Relaxed structures: Pnma MgB4(001) on I-42d MgSiAs2(110)

2 cells of MgB4(001) on 1 of MgSiAs2(110), with [110] along [1-11]; the film is strained by −2.4% and −4.7% in the plane and +2.4% along its normal. The learned potential PET-MAD placed the film on the substrate, for up to three pairs of terminations. DFT then relaxed up to 6 Å on each side of the interface, with the rest of the substrate held and the rest of the film rigid, and the same atoms of each slab alone.

The interface (22 As, 96 B, 35 Mg and 11 Si atoms), relaxed in r2SCAN+rVV10:
164
Lattice="6.7728 0 0 -1.6317 6.5733 0 0 0 57.6" pbc="T T F"
As 2.392 0.627 6.682
As 5.247 4.167 7.116
Mg 2.841 3.062 7.467
Si -1.135 6.445 7.562
As 5.782 0.911 9.011
Mg 3.322 0.008 9.1
Si -0.794 3.27 9.174
As 1.436 4.006 9.408
As 4.841 3.976 11.135
Si 2.594 3.285 11.312
Mg 5.123 6.568 11.291
As 2.433 0.935 11.423
As 1.613 4.227 13.226
Si 3.386 0 13.377
Mg -0.816 3.287 13.377
As 5.63 0.703 13.527
As 2.243 0.703 15.312
Si 0 0 15.463
Mg 2.571 3.287 15.463
As 4.999 4.227 15.613
As 5.815 0.94 17.399
Mg 3.386 0 17.549
Si -0.816 3.287 17.549
As 1.427 3.99 17.7
As 4.814 3.99 19.485
Mg 0 0 19.635
Si 2.571 3.287 19.635
As 2.429 0.94 19.786
As 1.613 4.227 21.571
Si 3.386 0 21.722
Mg -0.816 3.287 21.722
As 5.63 0.703 21.872
As 2.179 0.817 23.6
Mg 2.723 3.367 23.767
Si 5.135 6.55 23.798
As 5.169 4.213 24.012
As 5.705 0.968 25.665
Si -0.457 3.238 25.84
Mg 3.063 0.301 25.96
As 1.693 4.257 25.974
As 5.214 3.742 27.804
Si 2.859 3.803 27.957
Mg 4.245 6.34 27.96
As 1.747 0.511 28.294
B 5.878 2.75 29.553
B 0.547 1.664 29.728
Mg 3.336 2.035 29.726
B 2.81 4.961 29.652
B 1.455 6.138 29.741
Mg -0.773 5.215 29.847
B 5.661 1.232 30.143
B 4.62 0.025 30.198
B 0.429 3.315 30.345
B 1.327 4.64 30.445
B 3.811 5.334 31.186
B 0.247 0.791 31.264
B 1.222 2.07 31.306
B 2.786 4.107 31.265
B 5.406 0.412 31.811
Mg 5.095 3.209 31.838
Mg 2.534 0.084 31.917
B 2.648 2.597 31.978
B 1.228 3.694 31.952
B 5.195 5.868 31.951
B 4.727 0.933 33.351
B 0.53 4.218 33.419
Mg 0.425 1.665 33.524
B 3.308 2.059 33.485
Mg 3.025 4.944 33.49
B -0.914 5.34 33.476
B 3.335 0.399 34.093
B 4.916 2.417 34.088
B -0.88 3.69 34.094
B 0.703 5.712 34.098
B 2.496 1.667 35.061
B 3.476 2.935 35.057
B 5.067 4.953 35.061
B -0.726 6.222 35.057
Mg 5.389 0.434 35.626
Mg 1.187 3.721 35.626
B 5.108 3.277 35.661
B 0.905 6.564 35.661
B 1.106 1.119 35.772
B 3.676 4.405 35.772
B 5.777 2.762 37.164
B 1.575 6.049 37.164
B 0.437 1.632 37.274
Mg 3.289 2.08 37.308
B 3.007 4.919 37.274
Mg -0.913 5.367 37.308
B 4.595 0.022 37.878
B 5.578 1.29 37.88
B 0.393 3.309 37.878
B 1.376 4.577 37.88
B 0.245 0.779 38.841
B 1.226 2.049 38.846
B 2.816 4.066 38.841
B 3.796 5.336 38.846
Mg 2.538 0.004 39.411
B 5.386 0.439 39.447
Mg 5.108 3.291 39.411
B 1.184 3.726 39.447
B 2.615 2.595 39.557
B 5.186 5.882 39.557
B 4.717 0.953 40.951
B 0.514 4.239 40.951
Mg 0.434 1.639 41.094
B 3.286 2.084 41.06
Mg 3.005 4.926 41.094
B -0.917 5.37 41.06
B 3.325 0.407 41.66
B 4.917 2.424 41.665
B -0.877 3.694 41.66
B 0.714 5.71 41.665
B 2.496 1.667 42.631
B 3.476 2.935 42.627
B 5.067 4.953 42.631
B -0.726 6.222 42.627
Mg 5.389 0.434 43.196
B 5.108 3.277 43.231
Mg 1.187 3.721 43.196
B 0.905 6.564 43.231
B 1.106 1.119 43.342
B 3.676 4.405 43.342
B 5.777 2.762 44.734
B 1.575 6.049 44.734
B 0.437 1.632 44.844
B 3.007 4.919 44.844
Mg 3.289 2.08 44.878
Mg -0.913 5.367 44.878
B 4.595 0.022 45.448
B 5.578 1.29 45.45
B 0.393 3.309 45.448
B 1.376 4.577 45.45
B 0.242 0.774 46.407
B 1.233 2.04 46.405
B 2.812 4.061 46.407
B 3.804 5.327 46.405
Mg 2.552 0.009 46.987
B 5.391 0.415 47.024
Mg 5.123 3.296 46.987
B 1.188 3.701 47.024
B 2.622 2.582 47.122
B 5.193 5.868 47.122
B 4.736 0.929 48.538
B 0.534 4.216 48.538
B 3.296 2.052 48.601
B -0.907 5.338 48.601
Mg 0.434 1.653 48.653
Mg 3.004 4.939 48.653
B 3.339 0.405 49.249
B -0.863 3.692 49.249
B 4.908 2.41 49.251
B 0.706 5.697 49.251
B 2.467 1.705 50.213
B 3.436 2.946 50.211
B 5.037 4.992 50.213
B -0.766 6.233 50.211
B 2.393 0.113 50.617
B 4.964 3.4 50.617
B 1.015 1.191 50.842
B 3.586 4.478 50.842
Mg 5.458 0.371 50.921
Mg 1.256 3.658 50.921

The strained slab of Pnma MgB4(001) alone (96 B and 24 Mg atoms), relaxed in r2SCAN+rVV10:
120
Lattice="6.7728 0 0 -1.6317 6.5733 0 0 0 34.56" pbc="T T F"
Mg 3.312 2.05 6.638
Mg -0.89 5.337 6.638
B 5.74 2.8 6.71
B 1.538 6.086 6.71
B 0.344 1.723 6.869
B 2.915 5.009 6.869
B 4.593 0.049 7.295
B 5.563 1.288 7.295
B 0.391 3.335 7.295
B 1.361 4.575 7.295
B 0.247 0.773 8.306
B 1.243 2.046 8.306
B 2.818 4.06 8.306
B 3.814 5.333 8.305
Mg 2.519 0.023 8.871
B 5.424 0.399 8.928
Mg 5.09 3.309 8.871
B 1.221 3.686 8.928
B 2.655 2.564 8.988
B 5.226 5.851 8.988
B 4.739 0.936 10.418
B 0.536 4.223 10.418
Mg 0.434 1.663 10.534
B 3.305 2.056 10.508
Mg 3.005 4.949 10.534
B -0.897 5.343 10.508
B 3.33 0.408 11.119
B 4.912 2.431 11.117
B -0.872 3.695 11.119
B 0.71 5.717 11.117
B 2.503 1.669 12.088
B 3.482 2.938 12.084
B 5.073 4.956 12.088
B -0.72 6.225 12.084
Mg 5.396 0.437 12.653
B 5.114 3.28 12.688
Mg 1.194 3.724 12.653
B 0.912 6.567 12.688
B 1.112 1.122 12.799
B 3.683 4.409 12.799
B 5.784 2.765 14.191
B 1.582 6.052 14.191
B 0.443 1.635 14.3
Mg 3.296 2.083 14.335
B 3.014 4.922 14.3
Mg -0.907 5.37 14.335
B 4.602 0.025 14.905
B 5.584 1.293 14.906
B 0.399 3.312 14.905
B 1.382 4.58 14.906
B 0.252 0.782 15.868
B 1.232 2.052 15.873
B 2.822 4.069 15.868
B 3.803 5.339 15.873
Mg 2.544 0.007 16.438
Mg 5.115 3.294 16.438
B 5.392 0.442 16.473
B 1.19 3.729 16.473
B 2.622 2.598 16.584
B 5.192 5.885 16.584
B 4.723 0.956 17.977
B 0.521 4.242 17.977
Mg 0.441 1.642 18.121
B 3.292 2.087 18.087
Mg 3.011 4.928 18.121
B -0.91 5.373 18.087
B 3.332 0.41 18.687
B 4.923 2.427 18.692
B -0.87 3.697 18.687
B 0.721 5.713 18.692
B 2.503 1.669 19.658
B 3.482 2.938 19.654
B 5.073 4.956 19.658
B -0.72 6.225 19.654
Mg 5.396 0.437 20.223
Mg 1.194 3.724 20.223
B 5.114 3.28 20.258
B 0.912 6.567 20.258
B 1.112 1.122 20.369
B 3.683 4.409 20.369
B 5.784 2.765 21.761
B 1.582 6.052 21.761
B 0.443 1.635 21.87
Mg 3.296 2.083 21.905
B 3.014 4.922 21.87
Mg -0.907 5.37 21.905
B 4.602 0.025 22.475
B 5.584 1.293 22.477
B 0.399 3.312 22.475
B 1.382 4.58 22.477
B 0.248 0.777 23.433
B 1.24 2.043 23.431
B 2.819 4.064 23.433
B 3.81 5.33 23.431
Mg 2.559 0.012 24.014
Mg 5.129 3.299 24.014
B 5.397 0.418 24.051
B 2.629 2.584 24.148
B 1.195 3.704 24.051
B 5.199 5.871 24.148
B 4.742 0.932 25.565
B 3.302 2.055 25.628
B 0.54 4.219 25.565
B -0.9 5.341 25.628
Mg 0.44 1.656 25.68
Mg 3.011 4.942 25.68
B 3.346 0.408 26.276
B 4.914 2.413 26.278
B -0.857 3.695 26.276
B 0.712 5.7 26.278
B 2.473 1.708 27.239
B 3.442 2.95 27.238
B 5.044 4.995 27.239
B -0.76 6.236 27.238
B 2.4 0.116 27.644
B 4.97 3.402 27.644
Mg 5.464 0.374 27.948
B 1.021 1.194 27.869
Mg 1.262 3.661 27.948
B 3.592 4.481 27.869

The interface (22 As, 96 B, 35 Mg and 11 Si atoms), relaxed in r2SCAN+rVV10:
164
Lattice="6.7728 0 0 -1.6317 6.5733 0 0 0 60.48" pbc="T T F"
As 2.392 0.627 7.844
As 5.247 4.167 8.278
Mg 2.841 3.062 8.629
Si -1.135 6.445 8.723
As 5.782 0.911 10.172
Mg 3.322 0.008 10.261
Si -0.794 3.27 10.336
As 1.436 4.006 10.57
As 4.841 3.976 12.297
Si 2.594 3.285 12.474
Mg 5.123 6.568 12.453
As 2.433 0.935 12.584
As 1.613 4.227 14.388
Si 3.386 0 14.538
Mg -0.816 3.287 14.538
As 5.63 0.703 14.689
As 2.243 0.703 16.474
Si 0 0 16.624
Mg 2.571 3.287 16.624
As 4.999 4.227 16.775
As 5.815 0.94 18.56
Mg 3.386 0 18.711
Si -0.816 3.287 18.711
As 1.427 3.99 18.861
As 4.814 3.99 20.646
Mg 0 0 20.797
Si 2.571 3.287 20.797
As 2.429 0.94 20.947
As 1.613 4.227 22.733
Si 3.386 0 22.883
Mg -0.816 3.287 22.883
As 5.63 0.703 23.034
As 2.218 0.735 24.831
Mg 2.609 3.323 24.98
Si 5.125 6.564 24.961
As 5.051 4.228 25.111
As 5.724 0.975 26.842
Si -0.711 3.293 27.024
Mg 3.237 0.047 27.147
As 1.525 4.033 27.245
Mg 6.714 0.014 28.99
As 5.004 3.979 28.982
Si 2.723 3.375 29.204
As 2.355 1.053 29.611
B 1.141 2.619 31.032
B 2.094 3.916 31.011
B 6.465 0.404 31.247
B 3.84 5.797 31.244
Mg -0.39 4.527 31.326
Mg 4.273 1.203 31.455
B 1.289 0.909 31.586
B -0.183 1.984 31.652
B 3.716 4.188 31.684
B 2.327 5.364 31.731
B 1.99 0.368 33.082
B 4.513 3.587 33.078
B 5.966 2.523 33.198
Mg 2.063 2.929 33.184
B 1.738 5.813 33.25
Mg 4.634 6.176 33.364
B 3.373 0.881 33.829
B 4.374 2.111 33.809
B -0.844 4.169 33.784
B 0.13 5.441 33.792
B 5.765 1.649 34.792
B -0.026 2.926 34.781
B 1.53 4.951 34.799
B 2.532 6.209 34.816
Mg 1.327 0.897 35.356
B 4.152 1.291 35.404
Mg 3.839 4.112 35.361
B -0.077 4.575 35.391
B 5.572 0.169 35.523
B 1.371 3.454 35.492
B 3.47 1.811 36.903
B -0.733 5.098 36.903
Mg 5.96 2.497 37.047
B 2.039 2.942 37.013
Mg 1.758 5.784 37.047
B 4.609 6.229 37.013
B 2.078 1.266 37.613
B 3.67 3.282 37.618
B 4.649 4.553 37.613
B -0.532 6.569 37.618
B 6.431 0.507 38.58
B 1.249 2.525 38.584
B 2.229 3.793 38.58
B 3.82 5.812 38.584
Mg 4.142 1.293 39.149
Mg -0.06 4.579 39.149
B 1.29 0.849 39.184
B 3.861 4.136 39.184
B -0.141 1.977 39.294
B 2.429 5.264 39.294
B 1.96 0.334 40.687
B 4.53 3.621 40.687
B 5.963 2.491 40.796
Mg 2.042 2.939 40.831
B 1.76 5.777 40.796
Mg 4.613 6.226 40.831
B 3.348 0.881 41.401
B 4.331 2.149 41.402
B -0.854 4.167 41.401
B 0.129 5.436 41.402
B 5.771 1.637 42.364
B -0.021 2.908 42.368
B 1.569 4.924 42.364
B 2.549 6.194 42.368
Mg 1.291 0.863 42.934
Mg 3.861 4.149 42.934
B 4.139 1.298 42.969
B -0.064 4.584 42.969
B 5.57 0.167 43.08
B 1.368 3.454 43.08
B 3.47 1.811 44.473
B -0.733 5.098 44.473
Mg 5.96 2.497 44.617
B 2.039 2.942 44.583
Mg 1.758 5.784 44.617
B 4.609 6.229 44.583
B 2.078 1.266 45.183
B 3.67 3.282 45.188
B 4.649 4.553 45.183
B -0.532 6.569 45.188
B 6.431 0.507 46.15
B 2.229 3.793 46.15
B 1.249 2.525 46.154
B 3.82 5.812 46.154
Mg 4.142 1.293 46.719
Mg -0.06 4.579 46.719
B 1.29 0.849 46.754
B 3.861 4.136 46.754
B -0.141 1.977 46.864
B 2.429 5.264 46.864
B 1.964 0.328 48.254
B 4.535 3.615 48.254
B 5.962 2.5 48.363
Mg 2.035 2.931 48.413
B 1.759 5.787 48.363
Mg 4.606 6.218 48.413
B 3.349 0.875 48.985
B 4.338 2.139 48.985
B -0.853 4.162 48.985
B 0.136 5.426 48.985
B 5.762 1.635 49.937
B -0.023 2.9 49.939
B 1.56 4.922 49.937
B 2.548 6.187 49.939
Mg 1.282 0.878 50.453
Mg 3.853 4.165 50.453
B 4.161 1.258 50.566
B -0.041 4.544 50.566
B 5.576 0.151 50.663
B 1.374 3.438 50.663
B 3.495 1.78 52.069
B 2.11 2.866 52.081
B -0.707 5.066 52.069
B 4.68 6.153 52.081
Mg 6.018 2.452 52.268
Mg 1.816 5.738 52.268
B 1.058 0.057 52.642
B 2.012 1.276 52.644
B 3.628 3.343 52.642
B 4.583 4.563 52.644

The strained slab of Pnma MgB4(001) alone (96 B and 24 Mg atoms), relaxed in r2SCAN+rVV10:
120
Lattice="6.7728 0 0 -1.6317 6.5733 0 0 0 34.56" pbc="T T F"
B 6.491 0.549 6.419
B 1.225 2.481 6.419
B 2.289 3.835 6.419
B 3.797 5.767 6.419
Mg 4.085 1.336 6.855
Mg -0.118 4.623 6.855
B 1.23 0.922 7.056
B -0.252 2.081 7.109
B 3.801 4.208 7.055
B 2.32 5.367 7.109
B 1.916 0.387 8.537
B 4.487 3.673 8.537
B 5.883 2.58 8.613
Mg 2.043 2.935 8.646
B 1.681 5.867 8.613
Mg 4.614 6.222 8.646
B 3.321 0.922 9.23
B 4.304 2.18 9.23
B -0.881 4.209 9.23
B 0.102 5.467 9.23
B 5.724 1.685 10.187
B -0.058 2.95 10.189
B 1.522 4.971 10.187
B 2.513 6.237 10.189
Mg 1.255 0.904 10.769
B 4.118 1.311 10.8
Mg 3.826 4.19 10.769
B -0.084 4.598 10.8
B 5.548 0.195 10.894
B 1.346 3.482 10.894
B 3.442 1.836 12.299
B -0.76 5.122 12.299
Mg 5.933 2.522 12.443
B 2.011 2.967 12.409
Mg 1.73 5.809 12.443
B 4.582 6.254 12.409
B 1.072 0.021 13.014
B 2.051 1.291 13.009
B 3.642 3.307 13.014
B 4.622 4.577 13.009
B 6.404 0.532 13.976
B 1.222 2.55 13.98
B 2.202 3.818 13.976
B 3.792 5.836 13.98
Mg 4.115 1.318 14.545
Mg -0.087 4.604 14.545
B 1.263 0.874 14.58
B 3.833 4.161 14.58
B -0.168 2.002 14.69
B 2.402 5.289 14.69
B 1.933 0.359 16.083
B 4.503 3.645 16.083
B 5.935 2.516 16.192
Mg 2.015 2.964 16.227
B 1.733 5.802 16.192
Mg 4.585 6.25 16.227
B 3.321 0.905 16.797
B 4.304 2.174 16.798
B -0.881 4.192 16.797
B 0.101 5.46 16.798
B 5.744 1.662 17.76
B -0.049 2.932 17.765
B 1.542 4.949 17.76
B 2.522 6.219 17.765
Mg 1.264 0.887 18.33
Mg 3.834 4.174 18.33
B 4.111 1.323 18.365
B -0.091 4.609 18.365
B 5.543 0.192 18.476
B 1.341 3.479 18.476
B 3.442 1.836 19.869
B -0.76 5.122 19.869
Mg 5.933 2.522 20.013
B 2.011 2.967 19.979
Mg 1.73 5.809 20.013
B 4.582 6.254 19.979
B 1.072 0.021 20.584
B 2.051 1.291 20.579
B 3.642 3.307 20.584
B 4.622 4.577 20.579
B 6.404 0.532 21.546
B 2.202 3.818 21.546
B 1.222 2.55 21.55
B 3.792 5.836 21.55
Mg 4.115 1.318 22.115
Mg -0.087 4.604 22.115
B 1.263 0.874 22.15
B 3.833 4.161 22.15
B -0.168 2.002 22.26
B 2.402 5.289 22.26
B 1.937 0.353 23.65
B 4.508 3.64 23.65
B 5.934 2.525 23.759
Mg 2.008 2.956 23.809
B 1.732 5.812 23.759
Mg 4.579 6.243 23.809
B 3.322 0.9 24.381
B 4.311 2.164 24.381
B -0.88 4.187 24.381
B 0.109 5.45 24.381
B 5.735 1.66 25.333
B -0.05 2.925 25.335
B 1.532 4.947 25.333
B 2.521 6.212 25.335
Mg 1.255 0.903 25.849
Mg 3.825 4.189 25.849
B 4.134 1.282 25.962
B -0.068 4.569 25.962
B 5.549 0.176 26.059
B 1.347 3.462 26.059
B 3.468 1.805 27.465
B 2.082 2.891 27.477
B -0.735 5.091 27.465
B 4.653 6.178 27.477
Mg 5.99 2.476 27.664
Mg 1.788 5.763 27.664
B 1.031 0.082 28.038
B 1.985 1.301 28.04
B 3.601 3.368 28.038
B 4.556 4.588 28.04
